Relaxed crystal structures

MnCO3 (R-3c), relaxed in PBE:
{"group": "R-3c", "cell": {"a": 4.8, "c": 15.797}, "sites": [["Mn", "6b", 0, 0, 0], ["C", "6a", 0, 0, 0.25], ["O", "18e", 0.27, 0, 0.25]]}

CoCO3 (R-3c), relaxed in PBE:
{"group": "R-3c", "cell": {"a": 4.69, "c": 15.04}, "sites": [["Co", "6b", 0, 0, 0], ["C", "6a", 0, 0, 0.25], ["O", "18e", 0.2762, 0, 0.25]]}

FeCO3 (R-3c), relaxed in PBE:
{"group": "R-3c", "cell": {"a": 4.717, "c": 15.47}, "sites": [["Fe", "6b", 0, 0, 0], ["C", "6a", 0, 0, 0.25], ["O", "18e", 0.2747, 0, 0.25]]}

VCO3 (R-3c), relaxed in PBE:
{"group": "R-3c", "cell": {"a": 4.738, "c": 15.226}, "sites": [["V", "6b", 0, 0, 0], ["C", "6a", 0, 0, 0.25], ["O", "18e", 0.274, 0, 0.25]]}

NiCO3 (R-3c), relaxed in PBE:
{"group": "R-3c", "cell": {"a": 4.633, "c": 14.897}, "sites": [["Ni", "6b", 0, 0, 0], ["C", "6a", 0, 0, 0.25], ["O", "18e", 0.2793, 0, 0.25]]}
